Relaxed crystal structures

Sr7SnW16O48 (Cm), relaxed in r2SCAN+U:
{"group": "Cm", "cell": {"a": 10.512, "b": 19.208, "c": 11.352, "beta": 115.58}, "sites": [["Sr", "2a", 0, 0, 0], ["Sr", "2a", 0.2494, 0, 0.4977], ["Sr", "2a", 0.4979, 0, 0.9965], ["Sr", "4b", 0.1228, 0.2494, 0.2473], ["Sr", "4b", 0.3723, 0.2495, 0.7468], ["Sn", "2a", 0.7608, 0, 0.4942], ["W", "4b", 0.1221, 0.0794, 0.7471], ["W", "4b", 0.1253, 0.4207, 0.747], ["W", "4b", 0.2459, 0.3289, 0.9969], ["W", "4b", 0.2477, 0.1704, 0.998], ["W", "4b", 0.3729, 0.4209, 0.2459], ["W", "4b", 0.376, 0.0791, 0.2482], ["W", "4b", 0.4971, 0.3297, 0.4978], ["W", "4b", 0.499, 0.171, 0.4979], ["O", "2a", 0.0067, 0, 0.3043], ["O", "2a", 0.2423, 0, 0.1903], ["O", "2a", 0.255, 0, 0.8053], ["O", "2a", 0.4922, 0, 0.6871], ["O", "2a", 0.5091, 0, 0.3025], ["O", "2a", 0.7397, 0, 0.1881], ["O", "2a", 0.7581, 0, 0.8095], ["O", "2a", 0.9875, 0, 0.6832], ["O", "4b", 0.0194, 0.1562, 0.3429], ["O", "4b", 0.0215, 0.3423, 0.3428], ["O", "4b", 0.0988, 0.0924, 0.9012], ["O", "4b", 0.099, 0.4064, 0.9007], ["O", "4b", 0.1135, 0.2497, 0.9394], ["O", "4b", 0.1307, 0.249, 0.5557], ["O", "4b", 0.1465, 0.0933, 0.5933], ["O", "4b", 0.1502, 0.4047, 0.5952], ["O", "4b", 0.2243, 0.1559, 0.1519], ["O", "4b", 0.2248, 0.3433, 0.1526], ["O", "4b", 0.2699, 0.1568, 0.8428], ["O", "4b", 0.2723, 0.3424, 0.8445], ["O", "4b", 0.3502, 0.4099, 0.4036], ["O", "4b", 0.3525, 0.0926, 0.4025], ["O", "4b", 0.3643, 0.2502, 0.439], ["O", "4b", 0.38, 0.2496, 0.0569], ["O", "4b", 0.3957, 0.4068, 0.0925], ["O", "4b", 0.3967, 0.0935, 0.0924], ["O", "4b", 0.4738, 0.3433, 0.6519], ["O", "4b", 0.4746, 0.1569, 0.6515]]}

Sr7W16AsO48 (P1), relaxed in r2SCAN+U:
{"group": "P1", "cell": {"a": 10.461, "b": 11.452, "c": 11.084, "alpha": 102.25, "beta": 59.98, "gamma": 116.02}, "sites": [["As", "1a", -0.0049, 0.9472, 0.9621], ["Sr", "1a", 0.8738, 0.25, 0.5], ["Sr", "1a", 0.7475, 0.4876, 0.0011], ["Sr", "1a", 0.6241, 0.7526, 0.503], ["Sr", "1a", 0.5032, 0.0037, -0.0035], ["Sr", "1a", 0.3759, 0.25, 0.4957], ["Sr", "1a", 0.2539, 0.5034, 0.006], ["Sr", "1a", 0.1268, 0.745, 0.4937], ["W", "1a", 0.8029, 0.2491, 0.1555], ["W", "1a", 0.8292, 0.4958, 0.3421], ["W", "1a", 0.668, 0.4948, 0.6596], ["W", "1a", 0.7177, 0.7486, 0.8289], ["W", "1a", 0.5606, 0.7555, 0.1544], ["W", "1a", 0.583, 0.0018, 0.3401], ["W", "1a", 0.4068, 0.0009, 0.6594], ["W", "1a", 0.4428, 0.2454, 0.8459], ["W", "1a", 0.289, 0.248, 0.159], ["W", "1a", 0.3424, 0.5032, 0.3333], ["W", "1a", 0.1666, 0.4996, 0.6512], ["W", "1a", 0.1966, 0.7377, 0.8483], ["W", "1a", 0.0391, 0.7497, 0.1665], ["W", "1a", 0.0794, -0.0013, 0.3415], ["W", "1a", 0.9207, 0.0052, 0.6567], ["W", "1a", 0.9605, 0.2519, 0.8378], ["O", "1a", 0.0155, 0.3216, -0.0084], ["O", "1a", 0.7448, 0.1915, 0.0016], ["O", "1a", 0.8143, 0.6501, 0.3232], ["O", "1a", 0.8102, 0.1011, 0.1888], ["O", "1a", 0.872, 0.3457, 0.311], ["O", "1a", 0.7558, 0.4006, 0.1919], ["O", "1a", 0.8842, 0.5542, 0.4986], ["O", "1a", 0.6119, 0.4379, 0.5055], ["O", "1a", 0.6959, 0.9015, 0.8151], ["O", "1a", 0.6754, 0.3416, 0.6848], ["O", "1a", 0.7474, 0.5937, 0.808], ["O", "1a", 0.6328, 0.6519, 0.6892], ["O", "1a", 0.7919, 0.8155, -0.0204], ["O", "1a", 0.5065, 0.6948, 0], ["O", "1a", 0.5669, 0.1515, 0.3149], ["O", "1a", 0.5738, 0.6032, 0.1801], ["O", "1a", 0.6186, 0.8483, 0.3155], ["O", "1a", 0.5289, 0.9096, 0.1768], ["O", "1a", 0.6238, 0.0602, 0.5051], ["O", "1a", 0.361, 0.9386, 0.5], ["O", "1a", 0.4381, 0.401, 0.8178], ["O", "1a", 0.4095, 0.8472, 0.6951], ["O", "1a", 0.4772, 0.0909, 0.8144], ["O", "1a", 0.3663, 0.15, 0.6926], ["O", "1a", 0.507, 0.303, -0.0056], ["O", "1a", 0.2315, 0.1924, 0.0085], ["O", "1a", 0.3343, 0.6589, 0.3021], ["O", "1a", 0.3076, 0.0983, 0.1839], ["O", "1a", 0.3724, 0.3497, 0.3092], ["O", "1a", 0.2665, 0.4081, 0.1838], ["O", "1a", 0.3881, 0.5662, 0.493], ["O", "1a", 0.1209, 0.4472, 0.4925], ["O", "1a", 0.153, 0.89, 0.827], ["O", "1a", 0.1869, 0.3523, 0.6764], ["O", "1a", 0.2348, 0.5908, 0.8154], ["O", "1a", 0.128, 0.6521, 0.6909], ["O", "1a", 0.2558, 0.8119, -0.0027], ["O", "1a", 0.9826, 0.6835, 0.0118], ["O", "1a", 0.068, 0.1542, 0.3191], ["O", "1a", 0.0591, 0.5986, 0.1894], ["O", "1a", 0.1221, 0.8482, 0.3149], ["O", "1a", -0.0009, 0.898, 0.201], ["O", "1a", 0.1363, 0.062, 0.496], ["O", "1a", 0.8623, 0.9427, 0.5027], ["O", "1a", 0.9402, 0.4, 0.8062], ["O", "1a", 0.9377, 0.8489, 0.6745], ["O", "1a", 1.0022, 0.1039, 0.7978], ["O", "1a", 0.8759, 0.1534, 0.6865]]}

Sr7MgW16O48 (C2/m), relaxed in r2SCAN+U:
{"group": "C2/m", "cell": {"a": 10.625, "b": 18.383, "c": 11.263, "beta": 115.14}, "sites": [["Sr", "2a", 0, 0, 0], ["Sr", "4i", 0.2359, 0, 0.4705], ["Sr", "8j", 0.125, 0.2439, 0.2515], ["Mg", "2b", 0, 0.5, 0], ["W", "4h", 0, 0.1672, 0.5], ["W", "4h", 0, 0.3327, 0.5], ["W", "8j", 0.1076, 0.4303, 0.7515], ["W", "8j", 0.1484, 0.0699, 0.7545], ["W", "8j", 0.2438, 0.3324, 0.0006], ["O", "4i", 0.0041, 0, 0.3], ["O", "4i", 0.2368, 0, 0.1888], ["O", "4i", 0.304, 0, 0.8415], ["O", "4i", 0.4553, 0, 0.6691], ["O", "8j", 0.0132, 0.1488, 0.3414], ["O", "8j", 0.0294, 0.3459, 0.3457], ["O", "8j", 0.0893, 0.4164, 0.908], ["O", "8j", 0.114, 0.0884, 0.9055], ["O", "8j", 0.1181, 0.246, 0.9431], ["O", "8j", 0.132, 0.2487, 0.5559], ["O", "8j", 0.1419, 0.4106, 0.6006], ["O", "8j", 0.1554, 0.0873, 0.5954], ["O", "8j", 0.2161, 0.3458, 0.1553], ["O", "8j", 0.2434, 0.1514, 0.1576]]}

LiSr7W16O48 (P1), relaxed in r2SCAN+U:
{"group": "P1", "cell": {"a": 10.475, "b": 11.339, "c": 10.963, "alpha": 101.76, "beta": 60.96, "gamma": 115.51}, "sites": [["Li", "1a", -0.0037, 0.9566, 0.9068], ["Sr", "1a", 0.8694, 0.2485, 0.503], ["Sr", "1a", 0.7439, 0.484, 0.0003], ["Sr", "1a", 0.6214, 0.7516, 0.5039], ["Sr", "1a", 0.4995, -0.0022, -0.0014], ["Sr", "1a", 0.3811, 0.2547, 0.4897], ["Sr", "1a", 0.2537, 0.5125, -0.0014], ["Sr", "1a", 0.1234, 0.7459, 0.5007], ["W", "1a", 0.8016, 0.248, 0.1588], ["W", "1a", 0.8286, 0.4983, 0.3416], ["W", "1a", 0.6689, 0.4988, 0.6604], ["W", "1a", 0.7112, 0.7519, 0.8371], ["W", "1a", 0.5627, 0.758, 0.1523], ["W", "1a", 0.58, 0.0011, 0.3427], ["W", "1a", 0.409, 0.0007, 0.6605], ["W", "1a", 0.4468, 0.2491, 0.8463], ["W", "1a", 0.2766, 0.2478, 0.1649], ["W", "1a", 0.3318, 0.5047, 0.3357], ["W", "1a", 0.1725, 0.4957, 0.6549], ["W", "1a", 0.1979, 0.7479, 0.8379], ["W", "1a", 0.0337, 0.7466, 0.1545], ["W", "1a", 0.0847, -0.0085, 0.3366], ["W", "1a", 0.9208, 0.0029, 0.6539], ["W", "1a", 0.9612, 0.2474, 0.843], ["O", "1a", 0.0141, 0.3178, -0.0015], ["O", "1a", 0.7459, 0.1918, 0.0009], ["O", "1a", 0.8131, 0.6517, 0.3163], ["O", "1a", 0.8053, 0.0975, 0.1926], ["O", "1a", 0.8698, 0.3461, 0.3143], ["O", "1a", 0.7557, 0.4017, 0.191], ["O", "1a", 0.8826, 0.5544, 0.5015], ["O", "1a", 0.6146, 0.4387, 0.5037], ["O", "1a", 0.6951, 0.9032, 0.8061], ["O", "1a", 0.6737, 0.3423, 0.693], ["O", "1a", 0.7439, 0.5963, 0.813], ["O", "1a", 0.6336, 0.6532, 0.6858], ["O", "1a", 0.7724, 0.8198, -0.0103], ["O", "1a", 0.5001, 0.6992, -0.0013], ["O", "1a", 0.5673, 0.153, 0.3137], ["O", "1a", 0.5617, 0.5984, 0.1785], ["O", "1a", 0.6166, 0.8459, 0.3155], ["O", "1a", 0.5127, 0.9062, 0.185], ["O", "1a", 0.6268, 0.0589, 0.5044], ["O", "1a", 0.3613, 0.9414, 0.5005], ["O", "1a", 0.4415, 0.406, 0.8199], ["O", "1a", 0.4243, 0.8477, 0.6874], ["O", "1a", 0.4748, 0.0915, 0.8212], ["O", "1a", 0.3799, 0.1581, 0.6878], ["O", "1a", 0.4942, 0.3005, 0.0082], ["O", "1a", 0.2326, 0.1988, 0.0123], ["O", "1a", 0.3267, 0.6585, 0.3115], ["O", "1a", 0.3021, 0.0961, 0.1864], ["O", "1a", 0.3747, 0.3455, 0.2928], ["O", "1a", 0.253, 0.4078, 0.1873], ["O", "1a", 0.3881, 0.552, 0.4916], ["O", "1a", 0.1207, 0.4345, 0.4941], ["O", "1a", 0.1788, 0.8972, 0.8092], ["O", "1a", 0.1863, 0.3443, 0.6846], ["O", "1a", 0.242, 0.5957, 0.8079], ["O", "1a", 0.134, 0.6489, 0.6791], ["O", "1a", 0.2511, 0.8051, -0.0049], ["O", "1a", 0.9829, 0.6796, -0.0017], ["O", "1a", 0.0712, 0.1578, 0.3069], ["O", "1a", 0.0542, 0.5982, 0.1879], ["O", "1a", 0.1154, 0.841, 0.3151], ["O", "1a", 0.008, 0.9026, 0.1889], ["O", "1a", 0.1363, 0.0663, 0.493], ["O", "1a", 0.869, 0.9456, 0.4951], ["O", "1a", 0.9474, 0.3995, 0.8092], ["O", "1a", 0.9366, 0.8495, 0.6803], ["O", "1a", 0.9917, 0.0912, 0.8118], ["O", "1a", 0.8841, 0.1558, 0.687]]}

Sr7PbW16O48 (C2/m), relaxed in r2SCAN+U:
{"group": "C2/m", "cell": {"a": 10.539, "b": 19.222, "c": 11.353, "beta": 115.58}, "sites": [["Sr", "2a", 0, 0, 0], ["Sr", "4i", 0.2503, 0, 0.5016], ["Sr", "8j", 0.1249, 0.2502, 0.2497], ["Pb", "2b", 0, 0.5, 0], ["W", "4h", 0, 0.1708, 0.5], ["W", "4h", 0, 0.3291, 0.5], ["W", "8j", 0.1244, 0.0793, 0.7498], ["W", "8j", 0.1255, 0.4208, 0.7496], ["W", "8j", 0.2497, 0.3292, 1], ["O", "4i", 0.0086, 0, 0.309], ["O", "4i", 0.2417, 0, 0.1903], ["O", "4i", 0.2573, 0, 0.806], ["O", "4i", 0.4927, 0, 0.6909], ["O", "8j", 0.0233, 0.1569, 0.3456], ["O", "8j", 0.023, 0.3432, 0.3458], ["O", "8j", 0.1009, 0.4062, 0.9035], ["O", "8j", 0.1024, 0.0928, 0.9046], ["O", "8j", 0.117, 0.25, 0.9416], ["O", "8j", 0.1331, 0.25, 0.5588], ["O", "8j", 0.1479, 0.0934, 0.5954], ["O", "8j", 0.1485, 0.4068, 0.5955], ["O", "8j", 0.2264, 0.1568, 0.1542], ["O", "8j", 0.2276, 0.343, 0.1548]]}

Sr7BiW16O48 (P1), relaxed in r2SCAN+U:
{"group": "P1", "cell": {"a": 10.421, "b": 11.408, "c": 10.9, "alpha": 101.7, "beta": 61.59, "gamma": 115.47}, "sites": [["Bi", "1a", 0.0191, 0.9943, 0.9917], ["Sr", "1a", 0.8724, 0.2485, 0.5027], ["Sr", "1a", 0.7511, 0.4955, 0], ["Sr", "1a", 0.621, 0.7485, 0.5039], ["Sr", "1a", 0.5003, -0.001, -0.0002], ["Sr", "1a", 0.3769, 0.25, 0.4945], ["Sr", "1a", 0.2544, 0.5078, -0.0018], ["Sr", "1a", 0.1275, 0.7492, 0.4971], ["W", "1a", 0.8005, 0.2495, 0.1606], ["W", "1a", 0.8265, 0.5005, 0.3418], ["W", "1a", 0.6717, 0.5019, 0.6597], ["W", "1a", 0.7112, 0.7514, 0.8416], ["W", "1a", 0.5528, 0.7522, 0.1601], ["W", "1a", 0.5779, 0.0005, 0.3438], ["W", "1a", 0.4155, 0.0034, 0.6624], ["W", "1a", 0.4545, 0.2516, 0.8394], ["W", "1a", 0.2931, 0.2493, 0.1584], ["W", "1a", 0.3304, 0.499, 0.3381], ["W", "1a", 0.1707, 0.4943, 0.6563], ["W", "1a", 0.2017, 0.7414, 0.8371], ["W", "1a", 0.0484, 0.7487, 0.155], ["W", "1a", 0.0774, 0.0005, 0.3394], ["W", "1a", 0.9222, -0.0014, 0.6578], ["W", "1a", 0.9576, 0.2475, 0.8432], ["O", "1a", 0.0135, 0.3095, 0.0012], ["O", "1a", 0.7447, 0.1895, 0.0021], ["O", "1a", 0.8164, 0.653, 0.3144], ["O", "1a", 0.8082, 0.0968, 0.1913], ["O", "1a", 0.8676, 0.3481, 0.317], ["O", "1a", 0.7581, 0.4017, 0.1868], ["O", "1a", 0.883, 0.5602, 0.5009], ["O", "1a", 0.6143, 0.4412, 0.5029], ["O", "1a", 0.6964, 0.9025, 0.8129], ["O", "1a", 0.6812, 0.3481, 0.6891], ["O", "1a", 0.7457, 0.5972, 0.8147], ["O", "1a", 0.6335, 0.6549, 0.6895], ["O", "1a", 0.7693, 0.8146, -0.0001], ["O", "1a", 0.4991, 0.6945, 0.0006], ["O", "1a", 0.5709, 0.154, 0.3132], ["O", "1a", 0.5613, 0.5978, 0.1851], ["O", "1a", 0.6157, 0.8467, 0.3191], ["O", "1a", 0.5108, 0.9038, 0.1864], ["O", "1a", 0.6292, 0.0589, 0.5044], ["O", "1a", 0.3633, 0.9449, 0.5005], ["O", "1a", 0.4435, 0.4052, 0.8162], ["O", "1a", 0.4188, 0.8461, 0.6863], ["O", "1a", 0.4937, 0.0986, 0.8124], ["O", "1a", 0.3832, 0.1588, 0.6847], ["O", "1a", 0.506, 0.3072, -0.0001], ["O", "1a", 0.2363, 0.1826, -0.0023], ["O", "1a", 0.3235, 0.654, 0.3103], ["O", "1a", 0.3041, 0.0959, 0.1856], ["O", "1a", 0.3712, 0.3458, 0.3071], ["O", "1a", 0.2576, 0.4027, 0.1825], ["O", "1a", 0.3849, 0.5539, 0.4966], ["O", "1a", 0.1182, 0.4361, 0.493], ["O", "1a", 0.187, 0.9196, 0.8283], ["O", "1a", 0.1798, 0.339, 0.6825], ["O", "1a", 0.2416, 0.5854, 0.8087], ["O", "1a", 0.1296, 0.6444, 0.6793], ["O", "1a", 0.2569, 0.8108, 0.0053], ["O", "1a", 0.9894, 0.6914, -0.0006], ["O", "1a", 0.0662, 0.1535, 0.3124], ["O", "1a", 0.054, 0.5956, 0.1863], ["O", "1a", 0.1136, 0.8469, 0.3111], ["O", "1a", 0.0064, 0.9059, 0.1781], ["O", "1a", 0.1339, 0.0591, 0.4964], ["O", "1a", 0.8647, 0.9405, 0.5008], ["O", "1a", 0.9444, 0.3983, 0.8141], ["O", "1a", 0.9356, 0.8464, 0.6846], ["O", "1a", 0.9952, 0.0922, 0.8172], ["O", "1a", 0.8837, 0.1512, 0.6893]]}

Sr7CuW16O48 (P1), relaxed in r2SCAN+U:
{"group": "P1", "cell": {"a": 10.512, "b": 11.36, "c": 10.952, "alpha": 102.05, "beta": 61.07, "gamma": 115.63}, "sites": [["Cu", "1a", -0.0132, 0.8982, 0.9179], ["Sr", "1a", 0.8752, 0.2547, 0.5067], ["Sr", "1a", 0.7477, 0.4849, -0.0009], ["Sr", "1a", 0.6265, 0.7487, 0.4975], ["Sr", "1a", 0.5018, 0.0006, 0.0006], ["Sr", "1a", 0.3734, 0.2467, 0.497], ["Sr", "1a", 0.2512, 0.5086, 0.0048], ["Sr", "1a", 0.1275, 0.7505, 0.4959], ["W", "1a", 0.8047, 0.2478, 0.157], ["W", "1a", 0.8307, 0.4954, 0.344], ["W", "1a", 0.6674, 0.5012, 0.662], ["W", "1a", 0.7068, 0.7528, 0.8414], ["W", "1a", 0.5536, 0.7556, 0.1607], ["W", "1a", 0.5795, 0.0048, 0.3444], ["W", "1a", 0.4207, -0.0046, 0.6622], ["W", "1a", 0.4425, 0.2472, 0.8386], ["W", "1a", 0.2952, 0.2506, 0.1563], ["W", "1a", 0.3368, 0.5018, 0.3375], ["W", "1a", 0.1714, 0.4981, 0.6563], ["W", "1a", 0.195, 0.7433, 0.8473], ["W", "1a", 0.0395, 0.7485, 0.1646], ["W", "1a", 0.0747, -0.0003, 0.3376], ["W", "1a", 0.9218, 0.0012, 0.6545], ["W", "1a", 0.9628, 0.2469, 0.8405], ["O", "1a", 0.0149, 0.318, -0.0021], ["O", "1a", 0.7485, 0.1916, -0.0005], ["O", "1a", 0.8168, 0.6501, 0.3228], ["O", "1a", 0.8028, 0.0967, 0.1939], ["O", "1a", 0.8732, 0.3444, 0.3141], ["O", "1a", 0.7602, 0.4022, 0.1909], ["O", "1a", 0.8812, 0.5509, 0.5073], ["O", "1a", 0.6155, 0.4323, 0.5052], ["O", "1a", 0.6937, 0.9035, 0.8105], ["O", "1a", 0.6687, 0.3439, 0.7048], ["O", "1a", 0.7386, 0.5967, 0.8179], ["O", "1a", 0.633, 0.6537, 0.6868], ["O", "1a", 0.7661, 0.8196, -0.0032], ["O", "1a", 0.4968, 0.6976, 0.0037], ["O", "1a", 0.5681, 0.1555, 0.3138], ["O", "1a", 0.5644, 0.6001, 0.1836], ["O", "1a", 0.6108, 0.8478, 0.3225], ["O", "1a", 0.5107, 0.9072, 0.1892], ["O", "1a", 0.6299, 0.0673, 0.5066], ["O", "1a", 0.3641, 0.9481, 0.5062], ["O", "1a", 0.4399, 0.4052, 0.8133], ["O", "1a", 0.4261, 0.8432, 0.6871], ["O", "1a", 0.4879, 0.0955, 0.814], ["O", "1a", 0.3747, 0.1565, 0.6979], ["O", "1a", 0.5064, 0.3014, -0.0099], ["O", "1a", 0.2462, 0.2006, -0.0074], ["O", "1a", 0.3269, 0.6565, 0.3123], ["O", "1a", 0.3017, 0.0938, 0.1783], ["O", "1a", 0.3715, 0.3449, 0.3064], ["O", "1a", 0.2676, 0.4089, 0.1806], ["O", "1a", 0.3877, 0.5568, 0.4968], ["O", "1a", 0.1226, 0.4414, 0.4953], ["O", "1a", 0.1909, 0.9023, 0.8174], ["O", "1a", 0.1867, 0.3468, 0.6836], ["O", "1a", 0.2436, 0.5959, 0.8122], ["O", "1a", 0.1323, 0.652, 0.6863], ["O", "1a", 0.2528, 0.8059, 0.0024], ["O", "1a", 0.9858, 0.675, 0.006], ["O", "1a", 0.0737, 0.1601, 0.3151], ["O", "1a", 0.0564, 0.5971, 0.1955], ["O", "1a", 0.1187, 0.8488, 0.3145], ["O", "1a", -0.0016, 0.8972, 0.1929], ["O", "1a", 0.1326, 0.0587, 0.4954], ["O", "1a", 0.8637, 0.9429, 0.4976], ["O", "1a", 0.9477, 0.3996, 0.8078], ["O", "1a", 0.9299, 0.8441, 0.6802], ["O", "1a", 0.997, 0.0941, 0.8055], ["O", "1a", 0.8824, 0.1535, 0.686]]}

Sr7ZnW16O48 (Cm), relaxed in r2SCAN+U:
{"group": "Cm", "cell": {"a": 10.98, "b": 17.628, "c": 11.284, "beta": 115.74}, "sites": [["Sr", "2a", 0, 0, 0], ["Sr", "2a", 0.2362, 0, 0.4694], ["Sr", "2a", 0.4736, 0, 0.9427], ["Sr", "4b", 0.1134, 0.2433, 0.2189], ["Sr", "4b", 0.3636, 0.2429, 0.7233], ["Zn", "2a", 0.7257, 0, 0.4875], ["W", "4b", 0.088, 0.0726, 0.7153], ["W", "4b", 0.1267, 0.4276, 0.7222], ["W", "4b", 0.2375, 0.1761, 0.9705], ["W", "4b", 0.24, 0.3221, 0.9721], ["W", "4b", 0.3478, 0.4274, 0.2227], ["W", "4b", 0.3853, 0.0725, 0.2256], ["W", "4b", 0.4855, 0.3223, 0.4712], ["W", "4b", 0.4916, 0.1769, 0.4697], ["O", "2a", 0.2361, 0, 0.1705], ["O", "2a", 0.2372, 0, 0.7718], ["O", "2a", 0.4744, 0, 0.6615], ["O", "2a", 0.5389, 0, 0.314], ["O", "2a", 0.6997, 0, 0.137], ["O", "2a", 0.7766, 0, 0.8015], ["O", "2a", 0.9331, 0, 0.6299], ["O", "2a", 0.9995, 0, 0.2781], ["O", "4b", 0.0179, 0.3409, 0.3171], ["O", "4b", 0.0845, 0.091, 0.8758], ["O", "4b", 0.088, 0.2488, 0.9082], ["O", "4b", 0.0987, 0.406, 0.874], ["O", "4b", 0.1204, 0.0919, 0.564], ["O", "4b", 0.1394, 0.2471, 0.5375], ["O", "4b", 0.1442, 0.4128, 0.5646], ["O", "4b", 0.2137, 0.3405, 0.1249], ["O", "4b", 0.2288, 0.1537, 0.1291], ["O", "4b", 0.2467, 0.1535, 0.8124], ["O", "4b", 0.2615, 0.3404, 0.8167], ["O", "4b", 0.334, 0.4088, 0.3772], ["O", "4b", 0.3384, 0.246, 0.405], ["O", "4b", 0.3548, 0.0919, 0.3779], ["O", "4b", 0.3788, 0.4045, 0.0696], ["O", "4b", 0.3891, 0.2479, 0.0338], ["O", "4b", 0.3901, 0.0905, 0.0657], ["O", "4b", 0.4585, 0.3399, 0.6243], ["O", "4b", 0.4827, 0.1564, 0.6278], ["O", "4b", 0.4967, 0.3428, 0.3146]]}

Sr7W16SbO48 (P1), relaxed in r2SCAN+U:
{"group": "P1", "cell": {"a": 10.474, "b": 11.427, "c": 10.915, "alpha": 101.82, "beta": 61.39, "gamma": 115.63}, "sites": [["Sb", "1a", 0.0452, 0.9962, 0.9995], ["Sr", "1a", 0.873, 0.2484, 0.5006], ["Sr", "1a", 0.7542, 0.5, -0.0008], ["Sr", "1a", 0.6215, 0.748, 0.5018], ["Sr", "1a", 0.5024, -0.0014, 0.0002], ["Sr", "1a", 0.3745, 0.2488, 0.4974], ["Sr", "1a", 0.2554, 0.5062, -0.0033], ["Sr", "1a", 0.1254, 0.7488, 0.4996], ["W", "1a", 0.7993, 0.2485, 0.1602], ["W", "1a", 0.822, 0.4987, 0.3427], ["W", "1a", 0.6695, 0.503, 0.6603], ["W", "1a", 0.7105, 0.7518, 0.8428], ["W", "1a", 0.553, 0.7523, 0.1589], ["W", "1a", 0.5766, 0.0007, 0.3442], ["W", "1a", 0.4194, 0.0045, 0.6629], ["W", "1a", 0.4597, 0.2517, 0.8386], ["W", "1a", 0.2982, 0.2509, 0.1605], ["W", "1a", 0.3291, 0.5008, 0.3389], ["W", "1a", 0.166, 0.4935, 0.6568], ["W", "1a", 0.2058, 0.7401, 0.8381], ["W", "1a", 0.0531, 0.744, 0.1546], ["W", "1a", 0.0815, 0.0022, 0.3388], ["W", "1a", 0.9201, -0.0008, 0.6571], ["W", "1a", 0.957, 0.2457, 0.8419], ["O", "1a", 0.0116, 0.3115, 0.0004], ["O", "1a", 0.7445, 0.1867, 0.0023], ["O", "1a", 0.8206, 0.6548, 0.3112], ["O", "1a", 0.8055, 0.1007, 0.1986], ["O", "1a", 0.8658, 0.3497, 0.3182], ["O", "1a", 0.7558, 0.4012, 0.1877], ["O", "1a", 0.8793, 0.5614, 0.5015], ["O", "1a", 0.6116, 0.4418, 0.5028], ["O", "1a", 0.6959, 0.9024, 0.8137], ["O", "1a", 0.6803, 0.3482, 0.6872], ["O", "1a", 0.7434, 0.5959, 0.8133], ["O", "1a", 0.6289, 0.6534, 0.6907], ["O", "1a", 0.7651, 0.8055, 0], ["O", "1a", 0.4973, 0.6941, 0.001], ["O", "1a", 0.5671, 0.1532, 0.3149], ["O", "1a", 0.5583, 0.597, 0.1872], ["O", "1a", 0.6139, 0.8469, 0.3195], ["O", "1a", 0.5116, 0.904, 0.1863], ["O", "1a", 0.6288, 0.059, 0.5047], ["O", "1a", 0.3623, 0.9442, 0.5041], ["O", "1a", 0.4411, 0.4018, 0.8184], ["O", "1a", 0.4194, 0.8464, 0.688], ["O", "1a", 0.5011, 0.1003, 0.8099], ["O", "1a", 0.3836, 0.1577, 0.6872], ["O", "1a", 0.5094, 0.3091, -0.0002], ["O", "1a", 0.2395, 0.1714, -0.0005], ["O", "1a", 0.3206, 0.6533, 0.3103], ["O", "1a", 0.3095, 0.0983, 0.1888], ["O", "1a", 0.3694, 0.3467, 0.31], ["O", "1a", 0.2587, 0.4006, 0.1809], ["O", "1a", 0.3818, 0.5557, 0.4969], ["O", "1a", 0.1153, 0.4373, 0.4936], ["O", "1a", 0.1934, 0.9248, 0.8435], ["O", "1a", 0.1792, 0.3405, 0.6809], ["O", "1a", 0.2387, 0.5825, 0.8093], ["O", "1a", 0.1301, 0.6466, 0.682], ["O", "1a", 0.2615, 0.806, 0.0057], ["O", "1a", 0.9939, 0.6919, 0.0005], ["O", "1a", 0.0694, 0.1536, 0.3109], ["O", "1a", 0.0548, 0.5924, 0.1866], ["O", "1a", 0.1135, 0.8466, 0.3089], ["O", "1a", 0.0255, 0.913, 0.1636], ["O", "1a", 0.1333, 0.0583, 0.4961], ["O", "1a", 0.8666, 0.9402, 0.4965], ["O", "1a", 0.9418, 0.397, 0.8122], ["O", "1a", 0.9326, 0.8457, 0.6827], ["O", "1a", 0.9974, 0.0957, 0.8071], ["O", "1a", 0.8804, 0.1504, 0.6858]]}
